Relaxed structures: Aem2 Ta3S2(010) on Fm-3m Cu(100)

2 cells of Ta3S2(010) on 12 of Cu(100), with [100] along [010]; the film is strained by −4.5% and −4.7% in the plane and +4.5% along its normal. The learned potential PET-MAD placed the film on the substrate, for up to three pairs of terminations. DFT then relaxed up to 6 Å on each side of the interface, with the rest of the substrate held and the rest of the film rigid, and the same atoms of each slab alone.

The interface (84 Cu, 32 S and 48 Ta atoms), relaxed in r2SCAN+rVV10:
164
Lattice="-5.0479 5.0479 0 -7.5718 -7.5718 0 0 0 43.2" pbc="T T F"
Cu -7.572 -5.049 7.14
Cu -10.096 -2.525 7.14
Cu -7.572 -2.525 7.14
Cu -5.048 -2.525 7.14
Cu -10.096 -0.001 7.14
Cu -7.572 -0.001 7.14
Cu -5.048 -0.001 7.14
Cu -2.524 -0.001 7.14
Cu -7.572 2.523 7.14
Cu -5.048 2.523 7.14
Cu -2.524 2.523 7.14
Cu -5.048 5.047 7.14
Cu -6.311 -6.311 8.858
Cu -8.834 -3.787 8.858
Cu -6.311 -3.787 8.858
Cu -3.787 -3.787 8.858
Cu -8.834 -1.263 8.858
Cu -6.31 -1.263 8.858
Cu -3.787 -1.263 8.858
Cu -1.263 -1.263 8.858
Cu -6.31 1.261 8.858
Cu -3.787 1.261 8.858
Cu -1.263 1.261 8.858
Cu -3.787 3.784 8.858
Cu -7.571 -7.571 10.636
Cu -10.095 -5.047 10.636
Cu -7.571 -5.047 10.636
Cu -5.047 -5.047 10.636
Cu -10.095 -2.523 10.636
Cu -7.571 -2.523 10.636
Cu -5.047 -2.523 10.636
Cu -2.523 -2.523 10.636
Cu -7.571 0.001 10.636
Cu -5.047 0.001 10.636
Cu -2.523 0.001 10.636
Cu -5.047 2.525 10.636
Cu -6.31 -6.31 12.39
Cu -8.834 -3.786 12.39
Cu -6.31 -3.786 12.39
Cu -3.786 -3.786 12.39
Cu -8.834 -1.262 12.39
Cu -6.31 -1.262 12.39
Cu -3.786 -1.262 12.39
Cu -1.262 -1.262 12.39
Cu -6.31 1.262 12.39
Cu -3.786 1.262 12.39
Cu -1.262 1.262 12.39
Cu -3.786 3.786 12.39
Cu -7.575 -0.01 14.148
Cu -2.522 -0.004 14.139
Cu -10.086 -5.045 14.156
Cu -7.569 -5.045 14.165
Cu -5.053 -5.039 14.164
Cu -10.086 -2.524 14.153
Cu -7.569 -2.528 14.167
Cu -5.054 -2.529 14.177
Cu -2.532 -2.525 14.157
Cu -5.056 -0.01 14.162
Cu -0.003 0.001 14.157
Cu -5.047 2.518 14.178
Cu -11.345 -3.755 15.932
Cu -8.825 -3.783 15.948
Cu -11.355 -1.267 15.946
Cu -3.778 -1.276 15.949
Cu -1.279 -1.253 15.946
Cu -8.841 -1.249 15.94
Cu -6.36 1.242 15.943
Cu -3.761 1.234 15.904
Cu -6.305 -3.796 15.981
Cu -6.329 -1.268 15.959
Cu -8.827 1.252 15.97
Cu -1.253 1.251 15.954
Cu -4.996 2.467 17.558
Cu -10.099 -5.038 17.671
Cu -7.588 -4.993 17.724
Cu -5.1 -5.037 17.731
Cu -10.079 -2.578 17.717
Cu -7.572 -2.535 17.723
Cu -5.098 -2.507 17.702
Cu -5.069 -0.001 17.661
Cu -2.569 0.022 17.705
Cu -5.044 4.991 17.729
Cu -7.54 -0.014 17.782
Cu -7.503 2.546 17.763
S -9.046 -1.098 19.445
S -7.627 -6.3 19.59
S -3.846 -2.562 19.585
S -5.276 2.69 19.681
S -3.145 0.63 20.845
Ta -5.832 -5.232 20.893
S -9.69 -4.194 20.87
S -6.937 -3.162 20.886
Ta -11.756 -3.095 20.911
Ta -2.083 -1.45 20.917
S -5.891 -0.415 20.874
Ta -7.968 0.656 20.908
Ta -8.647 -6.17 21.883
Ta -4.857 -2.384 21.899
Ta -8.92 -2.108 21.868
Ta -5.11 1.654 21.912
Ta -10.375 -4.264 23.332
Ta -7.013 -3.851 23.331
Ta -6.595 -0.49 23.338
Ta -3.219 -0.069 23.335
Ta -11.323 -1.581 23.37
Ta -9.372 0.247 23.371
Ta -7.534 2.196 23.377
Ta -5.585 4.036 23.372
Ta -8.613 -6.202 24.824
Ta -4.827 -2.416 24.824
Ta -8.945 -2.096 24.833
Ta -5.159 1.69 24.833
S -9.706 -4.221 25.726
S -6.957 -3.164 25.721
S -5.92 -0.435 25.726
S -3.171 0.622 25.721
Ta -5.844 -5.218 25.878
Ta -11.763 -3.107 25.881
Ta -2.058 -1.432 25.878
Ta -7.977 0.679 25.881
S -7.656 -6.262 27.093
S -3.87 -2.476 27.093
S -8.999 -1.132 27.102
S -5.213 2.654 27.102
S -5.77 -4.366 28.596
S -10.897 -3.028 28.592
S -1.984 -0.58 28.596
S -7.111 0.758 28.592
Ta -7.741 -7.114 29.814
Ta -3.955 -3.328 29.814
Ta -9.877 -1.212 29.809
Ta -6.091 2.573 29.809
S -8.852 -5.061 29.965
S -7.82 -2.33 29.962
S -5.066 -1.275 29.965
S -4.035 1.456 29.962
Ta -6.724 -4.31 30.866
Ta -10.84 -3.992 30.86
Ta -2.938 -0.524 30.866
Ta -7.054 -0.207 30.86
Ta -8.501 -2.378 32.348
Ta -11.253 -1.622 32.317
Ta -9.409 0.32 32.315
Ta -4.716 1.408 32.348
Ta -7.467 2.164 32.317
Ta -5.623 4.106 32.315
Ta -8.909 -5.756 32.35
Ta -5.123 -1.971 32.35
Ta -6.732 -4.291 33.824
Ta -10.816 -3.989 33.823
Ta -2.946 -0.505 33.824
Ta -7.03 -0.203 33.823
Ta -7.708 -7.132 34.781
S -8.841 -5.089 34.781
Ta -3.922 -3.346 34.781
S -7.828 -2.314 34.778
S -5.055 -1.304 34.781
Ta -9.871 -1.182 34.78
S -4.042 1.471 34.778
Ta -6.085 2.604 34.78
S -5.634 -4.404 36.137
S -10.926 -2.891 36.142
S -1.848 -0.618 36.137
S -7.14 0.895 36.142

The strained slab of Aem2 Ta3S2(010) alone (32 S and 48 Ta atoms), relaxed in r2SCAN+rVV10:
80
Lattice="-5.0479 5.0479 0 -7.5718 -7.5718 0 0 0 30.24" pbc="T T F"
S -7.541 -6.345 6.815
S -3.756 -2.559 6.815
S -9.068 -1.031 6.815
S -5.283 2.754 6.815
Ta -5.838 -5.254 8.171
S -9.705 -4.232 8.199
S -6.955 -3.194 8.198
Ta -11.764 -3.114 8.171
Ta -2.052 -1.468 8.171
S -5.919 -0.446 8.2
S -3.169 0.592 8.197
Ta -7.978 0.672 8.171
Ta -8.629 -6.218 9.146
Ta -4.843 -2.432 9.146
Ta -8.943 -2.119 9.148
Ta -5.157 1.666 9.148
Ta -10.407 -4.295 10.618
Ta -7.019 -3.894 10.616
Ta -11.335 -1.616 10.647
Ta -6.622 -0.509 10.618
Ta -3.233 -0.108 10.616
Ta -9.389 0.223 10.646
Ta -7.549 2.17 10.647
Ta -5.603 4.008 10.646
Ta -8.625 -6.226 12.099
Ta -4.839 -2.44 12.099
Ta -8.956 -2.12 12.108
Ta -5.17 1.666 12.108
S -9.717 -4.246 13.001
S -6.968 -3.189 12.996
S -5.932 -0.46 13.001
S -3.183 0.597 12.996
Ta -5.855 -5.242 13.153
Ta -11.775 -3.132 13.156
Ta -2.069 -1.456 13.153
Ta -7.989 0.654 13.156
S -7.668 -6.286 14.368
S -3.882 -2.501 14.368
S -9.011 -1.157 14.377
S -5.225 2.629 14.377
S -5.782 -4.39 15.871
S -10.909 -3.052 15.867
S -1.996 -0.605 15.871
S -7.123 0.734 15.867
Ta -7.753 -7.138 17.089
Ta -3.967 -3.352 17.089
Ta -9.888 -1.237 17.084
Ta -6.102 2.549 17.084
S -8.863 -5.085 17.239
S -7.832 -2.355 17.237
S -5.078 -1.299 17.239
S -4.046 1.431 17.237
Ta -6.735 -4.335 18.141
Ta -10.851 -4.017 18.135
Ta -2.95 -0.549 18.141
Ta -7.066 -0.231 18.135
Ta -8.921 -5.781 19.625
Ta -8.513 -2.402 19.623
Ta -5.135 -1.995 19.625
Ta -11.265 -1.647 19.592
Ta -9.421 0.296 19.589
Ta -4.727 1.384 19.623
Ta -7.479 2.139 19.592
Ta -5.635 4.082 19.589
Ta -6.744 -4.316 21.099
Ta -10.828 -4.013 21.098
Ta -2.958 -0.53 21.099
Ta -7.042 -0.227 21.098
Ta -7.719 -7.156 22.056
S -8.853 -5.114 22.056
Ta -3.933 -3.37 22.056
S -7.84 -2.339 22.053
S -5.067 -1.328 22.056
Ta -9.883 -1.207 22.055
S -4.054 1.447 22.053
Ta -6.097 2.579 22.055
S -5.645 -4.428 23.412
S -10.937 -2.915 23.416
S -1.859 -0.642 23.412
S -7.151 0.87 23.416
